Relaxed structures: Fm-3m ScB12(110) on P-4m2 InGaAs2(100) [zincblende (110)]

2 cells of ScB12(110) on 3 of InGaAs2(100), with [001] along [011]; the film is strained by −1.8% and −3.3% in the plane and +0.6% along its normal. The learned potential PET-MAD placed the film on the substrate, for up to three pairs of terminations. DFT then relaxed up to 6 Å on each side of the interface, with the rest of the substrate held and the rest of the film rigid, and the same atoms of each slab alone.

The strained slab of Fm-3m ScB12(110) alone (96 B and 8 Sc atoms), relaxed in r2SCAN+rVV10:
104
Lattice="4.1287 5.929 0 -8.2574 5.929 0 0 0 22.4" pbc="T T F"
B -1.424 1.164 6.533
B -5.555 4.129 6.528
B -0.77 4.137 6.509
B -2.393 4.5 6.524
B 0.144 5.503 6.501
B -0.783 6.889 6.533
B -4.897 7.099 6.508
B -6.518 7.462 6.522
B -3.983 8.467 6.5
B -4.91 9.852 6.535
B -3.923 4.048 6.638
B 0.21 1.086 6.654
B -0.854 8.496 6.738
B 3.274 5.528 6.752
B -0.876 2.589 7.241
B -5.002 5.55 7.241
B 1.544 6.141 7.237
B -2.581 9.104 7.237
B -1.376 5.551 7.414
B -5.502 8.514 7.415
B -2.352 1.843 7.898
B -3.702 2.841 7.904
B -6.478 4.806 7.901
B -7.829 5.804 7.911
Sc 0.985 3.931 8.18
Sc -3.146 6.897 8.181
B -0.927 2.482 8.976
B -5.054 5.445 8.976
B 1.638 6.224 8.973
B -2.489 9.187 8.974
B 3.29 5.534 9.134
B -1.351 5.556 9.138
B -5.478 8.519 9.138
B -0.836 8.5 9.136
B 0.236 1.123 9.158
B -3.893 4.085 9.159
B -1.284 1.07 9.942
B -1.005 3.928 9.87
B -5.411 4.033 9.944
B 0.285 5.786 9.874
B -5.135 6.891 9.87
B -3.843 8.752 9.874
B -2.557 4.698 10.001
B -0.953 7.007 9.98
B -6.686 7.664 10.001
B -5.084 9.972 9.979
B 1.681 3.382 10.64
B -2.447 6.347 10.639
B 0.327 4.372 10.828
B -3.802 7.337 10.827
Sc -3.161 2.419 10.947
Sc -7.287 5.381 10.941
B -1.089 0.932 11.683
B -5.218 3.897 11.683
B -1.168 3.86 11.688
B -2.496 4.958 11.736
B 0.312 5.948 11.692
B -5.296 6.825 11.688
B -1.152 6.862 11.729
B -6.625 7.922 11.736
B -3.816 8.913 11.692
B -5.28 9.827 11.729
B 2.947 5.356 12.527
B -1.182 8.32 12.527
B 0.276 1.538 12.565
B -1.207 2.452 12.581
B -3.852 4.503 12.565
B -0.991 5.319 12.624
B -5.336 5.417 12.581
B 1.592 6.431 12.636
B -5.12 8.283 12.624
B -2.537 9.395 12.636
Sc 0.941 3.868 13.262
Sc -3.188 6.833 13.262
B -2.656 2.053 13.45
B -6.784 5.018 13.45
B -4.002 3.026 13.533
B -8.13 5.991 13.533
B 2.754 5.331 14.246
B -1.374 8.295 14.246
B 0.3 1.662 14.306
B -3.829 4.627 14.306
B -0.846 5.251 14.359
B -4.975 8.215 14.359
B -1.325 2.354 14.468
B -5.453 5.319 14.468
B 1.613 6.67 14.522
B -2.515 9.635 14.522
B -0.89 0.783 15.059
B -5.019 3.748 15.059
B -1.332 6.793 15.115
B -5.46 9.758 15.115
B -2.425 5.079 15.223
B -6.553 8.044 15.223
B -1.27 3.836 15.291
B -5.399 6.801 15.291
B 0.208 6.211 15.421
B -3.921 9.176 15.421
Sc -3.279 2.586 15.829
B 0.122 4.624 15.824
Sc -7.408 5.55 15.829
B -4.007 7.589 15.824
B 1.283 3.537 15.877
B -2.846 6.502 15.877

The interface (36 As, 96 B, 18 Ga, 18 In and 8 Sc atoms), relaxed in r2SCAN+rVV10:
176
Lattice="4.1287 5.929 0 -8.2574 5.929 0 0 0 48" pbc="T T F"
As -0.004 1.472 6.801
As -4.133 7.401 6.801
As -0.004 7.401 6.801
Ga -2.068 2.571 7.57
Ga -6.197 8.5 7.57
Ga -2.068 8.5 7.57
In 0.001 0.029 9.036
In -4.128 5.958 9.036
In 0.001 5.958 9.036
As -2.065 4.346 9.231
As 2.063 4.346 9.231
As -2.065 10.274 9.231
As 0.002 1.565 11.207
As -4.127 7.494 11.207
As 0.002 7.494 11.207
Ga -2.063 2.944 11.272
Ga -6.191 8.873 11.272
Ga -2.063 8.873 11.272
In 0 0 13.308
As -2.064 4.327 13.308
As 2.064 4.327 13.308
In -4.129 5.929 13.308
In 0 5.929 13.308
As -2.064 10.256 13.308
As 0 1.602 15.372
Ga -2.064 2.965 15.372
Ga 2.064 2.965 15.372
As -4.129 7.531 15.372
As 0 7.531 15.372
Ga -2.064 8.893 15.372
In 0 0 17.437
As -2.064 4.327 17.437
As 2.064 4.327 17.437
In -4.129 5.929 17.437
In 0 5.929 17.437
As -2.064 10.256 17.437
As 0 1.602 19.501
Ga -2.064 2.965 19.501
Ga 2.064 2.965 19.501
As -4.129 7.531 19.501
As 0 7.531 19.501
Ga -2.064 8.893 19.501
In 0 0 21.565
As -2.064 4.327 21.565
As 2.064 4.327 21.565
In -4.129 5.929 21.565
In 0 5.929 21.565
As -2.064 10.256 21.565
As 0 1.602 23.63
Ga -2.064 2.965 23.63
Ga 2.064 2.965 23.63
As -4.129 7.531 23.63
As 0 7.531 23.63
Ga -2.064 8.893 23.63
In -4.128 11.785 25.608
As 2.041 4.322 25.689
As -2.041 4.37 25.672
In -4.149 5.898 25.668
In 0.004 5.995 25.75
As -2.077 10.21 25.74
As 0.027 1.647 27.552
Ga -1.997 3.05 27.748
Ga -6.145 8.863 27.726
As -4.164 7.37 27.803
As 0.012 7.695 27.761
Ga -2.2 8.841 27.851
In -0.256 0.225 29.62
As 1.984 4.354 29.695
As -1.702 4.309 29.812
In 0.084 6.309 29.925
In -3.799 5.872 29.987
As -2.69 9.345 30.506
B -3.391 11.033 31.6
B 2.101 3.697 31.724
B -4.5 9.363 31.743
B -1.161 3.685 31.79
B 0.01 0.577 31.902
B -4.811 6.304 31.876
B -0.718 6.647 32.017
B -2.216 7.623 32.043
B 0.365 8.203 31.964
B -1.039 9.313 31.999
B -0.54 2.115 32.475
B 0.541 3.637 32.485
B -6.469 6.31 32.506
B -5.369 7.891 32.458
B -4.842 10.811 32.531
B -2.251 2.712 32.719
B -5.316 4.933 32.788
B -0.615 5.043 32.753
B -3.71 7.263 32.776
B -0.915 7.966 32.996
B -2.28 4.48 33.084
B -3.691 5.513 33.172
Sc 1.023 6.577 33.736
Sc -2.863 9.361 33.828
B 0.444 2.555 33.908
B -6.449 7.48 33.862
B -1.152 1.974 34.205
B 0.447 4.264 34.196
B 3.258 4.973 34.201
B -6.411 5.789 34.279
B -4.875 8.028 34.279
B -2.273 3.293 34.45
B -1.17 4.878 34.457
B -4.857 5.072 34.491
B -3.672 6.799 34.48
B -0.87 7.937 34.625
B 1.851 4.723 35.123
B 3.026 6.393 35.13
B -0.7 3.37 35.222
B -4.988 9.47 35.224
B -3.657 11.35 35.228
B -5.217 6.604 35.273
B -3.576 2.705 35.372
B -5.002 3.62 35.351
B -1.058 6.345 35.355
B -2.376 7.402 35.355
B 0.408 7.014 36.121
B -2.318 8.96 36.137
B 1.734 6.053 36.202
B -3.645 9.924 36.238
Sc 1.123 2.049 36.405
Sc -3.04 5.051 36.368
B -0.882 3.493 37.044
B -0.961 6.42 37.048
B -5.011 6.457 37.044
B -5.089 9.385 37.048
B 1.839 4.553 37.097
B 3.184 6.458 37.09
B -2.289 7.518 37.097
B 0.519 8.508 37.052
B -0.945 9.422 37.09
B -3.609 11.473 37.052
B -0.975 1.987 37.888
B 0.483 4.098 37.926
B -5.104 4.951 37.888
B -1 5.012 37.941
B -3.645 7.063 37.926
B -5.129 7.977 37.941
B -2.33 3.062 37.997
B 3.345 4.914 37.985
B -6.459 6.026 37.997
B -0.784 7.879 37.985
Sc 1.148 6.428 38.623
Sc -2.981 9.393 38.623
B -2.449 4.613 38.81
B -6.577 7.577 38.81
B 0.334 2.622 38.894
B -3.795 5.586 38.894
B -1.167 1.962 39.607
B -5.296 4.926 39.607
B 0.507 4.222 39.667
B -3.622 7.187 39.667
B -0.639 7.81 39.72
B -4.768 10.775 39.72
B -1.118 4.914 39.828
B -5.246 7.879 39.828
B -2.308 3.301 39.883
B -6.437 6.266 39.883
B -0.683 3.343 40.42
B -4.812 6.308 40.42
B 3.004 6.389 40.476
B -1.125 9.353 40.476
B 1.911 4.675 40.583
B -2.218 7.639 40.583
B -1.063 6.396 40.652
B -5.192 9.361 40.652
B -3.713 2.842 40.782
B -7.842 5.807 40.782
Sc 1.056 2.181 41.19
Sc -3.072 5.146 41.19
B 1.49 6.097 41.238
B 0.329 7.184 41.184
B -2.639 9.061 41.238
B -3.8 10.149 41.184

The interface (36 As, 96 B, 18 Ga, 18 In and 8 Sc atoms), relaxed in r2SCAN+rVV10:
176
Lattice="4.1287 5.929 0 -8.2574 5.929 0 0 0 48" pbc="T T F"
As -2.07 4.101 7.037
As 2.058 4.101 7.037
As -2.07 10.031 7.037
In -4.135 5.509 7.676
In -0.006 5.509 7.676
In -4.135 11.438 7.676
Ga -2.063 2.978 9.237
Ga 2.066 2.978 9.237
Ga -2.063 8.907 9.237
As 0 1.605 9.284
As -4.128 7.534 9.284
As 0 7.534 9.284
As -2.064 4.307 11.353
As 2.065 4.307 11.353
In -4.128 5.923 11.376
In 0.001 5.923 11.376
As -2.064 10.236 11.353
In -4.128 11.852 11.376
As 0 1.602 13.425
Ga -2.064 2.965 13.425
Ga 2.064 2.965 13.425
As -4.129 7.531 13.425
As 0 7.531 13.425
Ga -2.064 8.893 13.425
In 0 0 15.489
As -2.064 4.327 15.489
As 2.064 4.327 15.489
In -4.129 5.929 15.489
In 0 5.929 15.489
As -2.064 10.256 15.489
As 0 1.602 17.554
Ga -2.064 2.965 17.554
Ga 2.064 2.965 17.554
As -4.129 7.531 17.554
As 0 7.531 17.554
Ga -2.064 8.893 17.554
In 0 0 19.618
As -2.064 4.327 19.618
As 2.064 4.327 19.618
In -4.129 5.929 19.618
In 0 5.929 19.618
As -2.064 10.256 19.618
As 0 1.602 21.683
Ga -2.064 2.965 21.683
Ga 2.064 2.965 21.683
As -4.129 7.531 21.683
As 0 7.531 21.683
Ga -2.064 8.893 21.683
In 0 0 23.747
As -2.064 4.327 23.747
As 2.064 4.327 23.747
In -4.129 5.929 23.747
In 0 5.929 23.747
As -2.064 10.256 23.747
As -0.013 1.705 25.715
Ga -1.997 8.796 25.705
Ga -2.115 2.983 25.793
As 0.042 7.428 25.919
As -4.1 7.507 25.869
Ga -6.145 8.906 25.85
As -2.128 10.346 27.54
In 4.043 5.955 27.65
As -2.086 4.346 27.838
In -4.182 5.912 27.972
As 2.213 4.17 28.055
In 0.102 5.787 28.062
Ga -2.128 9.222 29.639
As 0.328 1.437 29.754
Ga -1.76 2.849 29.794
As -0.034 7.878 29.889
Ga 0.81 3.863 30.229
As -3.453 7.168 30.223
Sc -4.693 9.342 31.232
B -5.924 4.428 31.349
Sc -1.173 5.598 31.303
B -0.519 0.673 31.419
B -4.482 3.581 31.563
B -1.833 1.626 31.781
B -1.668 3.308 31.975
B -0.499 7.834 32.042
B -3.043 4.225 32.095
B 0.85 6.848 32.17
B 1.351 3.805 32.336
B -3.507 7.214 32.357
B -5.998 5.712 32.47
B -4.415 11.27 32.534
B -7.452 6.81 32.569
B -2.965 10.178 32.593
B -3.064 2.539 32.875
B -0.315 3.835 32.936
B 0.753 5.351 32.981
B -2.937 5.676 33.01
B -1.849 7.251 32.977
B 0.76 2.467 33.29
B 2.391 4.793 33.3
B -4.578 6.253 33.299
B -2.959 8.592 33.282
B -7.237 5.544 33.604
B -4.542 7.98 33.679
B -5.892 8.996 33.664
Sc -5.288 4.092 34.233
Sc -0.942 0.985 34.28
B -0.385 5.003 34.27
B -1.744 6.019 34.254
B -3.137 2.57 34.64
B -0.371 3.321 34.694
B -3.306 5.492 34.783
B 1.173 5.575 34.753
B -1.78 7.667 34.77
B 1.221 2.662 34.991
B 2.352 4.289 34.984
B -4.554 6.683 34.991
B -3.316 8.454 34.987
B -7.289 5.557 35.199
B -1.747 2.901 35.65
B -3.163 4.023 35.685
B 0.784 4.173 35.743
B 1.12 7.05 35.673
B -0.369 8.055 35.654
B -3.066 6.954 35.805
B -5.815 6.097 35.93
B -7.157 7.153 35.892
B -3.19 9.879 35.926
B -4.608 10.828 35.866
B -0.352 0.562 36.717
B -1.679 1.526 36.716
B -4.481 3.527 36.717
B -5.807 4.49 36.716
Sc -1.014 5.489 36.715
Sc -5.143 8.453 36.715
B -0.419 7.844 37.543
B -4.548 10.808 37.543
B -1.717 2.954 37.642
B -2.994 4.129 37.566
B 0.9 4.1 37.581
B -5.846 5.918 37.642
B 1.101 6.999 37.646
B -7.123 7.094 37.566
B -3.228 7.065 37.581
B -3.028 9.963 37.646
B -3.295 2.662 38.416
B 2.381 4.296 38.406
B -7.424 5.627 38.416
B -1.747 7.261 38.406
B 1.239 2.641 38.454
B -0.372 3.425 38.527
B 1.143 5.543 38.514
B -2.89 5.606 38.454
B -4.5 6.39 38.527
B -2.986 8.508 38.514
Sc -1.035 1.081 39.196
Sc -5.164 4.046 39.196
B -0.225 4.923 39.619
B -1.525 5.952 39.56
B -4.354 7.888 39.619
B -5.653 8.916 39.56
B -3.386 2.618 40.133
B -7.515 5.582 40.133
B -0.473 3.282 40.287
B 1.279 5.611 40.27
B -4.601 6.246 40.287
B -2.849 8.576 40.27
B 1.223 2.654 40.563
B -2.906 5.619 40.563
B 2.291 4.142 40.837
B -1.838 7.106 40.837
B -2.766 4.023 40.866
B -6.895 6.988 40.866
B -1.879 2.627 40.995
B 0.668 4.225 40.99
B -6.008 5.591 40.995
B -3.461 7.19 40.99
B 1.375 7.163 40.989
B -0.251 7.359 40.964
B -2.754 10.128 40.989
B -4.38 10.323 40.964

The strained slab of Fm-3m ScB12(110) alone (96 B and 8 Sc atoms), relaxed in r2SCAN+rVV10:
104
Lattice="4.1287 5.929 0 -8.2574 5.929 0 0 0 22.4" pbc="T T F"
Sc -4.905 8.977 6.345
Sc -0.903 5.432 6.425
B -4.192 3.311 6.583
B -5.026 6.677 6.587
B -1.62 1.555 6.805
B -6.611 6.91 6.79
B -1.603 3.211 6.942
B -2.932 4.206 6.932
B 1.024 6.775 7.026
B -0.406 7.736 6.982
B 0.074 0.998 7.159
B 1.339 3.695 7.224
B -3.512 7.123 7.235
B -5.763 5.38 7.278
B -2.949 10.152 7.359
B -4.388 11.076 7.38
B -3.018 2.483 7.893
B -0.246 3.771 7.886
B 0.894 5.266 7.935
B -2.792 5.625 7.892
B -1.794 7.226 7.887
B -3.015 8.573 8.024
B 2.471 4.575 8.135
B 0.704 2.379 8.223
B -7.224 5.704 8.217
B -4.453 6.066 8.208
B -5.883 8.842 8.628
B -4.482 7.863 8.669
Sc -5.198 3.879 9.126
B -1.629 5.929 9.073
Sc -1.027 0.858 9.201
B -0.301 4.929 9.171
B -0.336 3.227 9.614
B -3.134 2.513 9.65
B -3.157 5.417 9.723
B 1.189 5.485 9.749
B -1.697 7.458 9.798
B -3.118 8.46 9.811
B 1.241 2.548 9.903
B 2.407 4.214 9.884
B -7.285 5.575 9.919
B -4.536 6.462 9.868
B -1.694 2.841 10.59
B -3.047 3.991 10.636
B 1.152 6.965 10.637
B -0.342 7.888 10.649
B 0.843 4.062 10.673
B -3.128 6.957 10.719
B -3.04 9.883 10.728
B -4.517 10.744 10.733
B -5.804 5.928 10.774
B -7.096 7.054 10.789
B -0.296 0.492 11.614
B -1.623 1.455 11.613
B -4.425 3.456 11.614
B -5.752 4.42 11.613
Sc -0.959 5.418 11.612
Sc -5.087 8.383 11.612
B -0.364 7.773 12.44
B -4.492 10.737 12.44
B -1.661 2.883 12.539
B 0.956 4.03 12.477
B -2.939 4.059 12.462
B -5.79 5.847 12.539
B 1.156 6.928 12.543
B -7.067 7.023 12.462
B -3.173 6.994 12.477
B -2.972 9.892 12.543
B -3.239 2.591 13.313
B 2.437 4.225 13.303
B -7.368 5.556 13.313
B -1.692 7.19 13.303
B 1.294 2.571 13.351
B -0.316 3.354 13.424
B -2.834 5.535 13.351
B 1.198 5.473 13.411
B -4.445 6.319 13.424
B -2.931 8.437 13.411
Sc -0.98 1.01 14.093
Sc -5.109 3.975 14.093
B -0.17 4.853 14.516
B -1.469 5.881 14.457
B -4.299 7.817 14.516
B -5.598 8.846 14.457
B -3.33 2.547 15.03
B -7.459 5.512 15.03
B -0.417 3.211 15.184
B 1.335 5.54 15.166
B -4.546 6.176 15.184
B -2.794 8.505 15.166
B 1.278 2.583 15.46
B -2.85 5.548 15.46
B 2.346 4.071 15.733
B -1.782 7.035 15.733
B -2.711 3.952 15.763
B -6.839 6.917 15.763
B -1.824 2.556 15.892
B 0.723 4.154 15.887
B -5.953 5.52 15.892
B -3.405 7.119 15.887
B 1.43 7.092 15.886
B -0.196 7.288 15.861
B -2.698 10.057 15.886
B -4.325 10.252 15.861
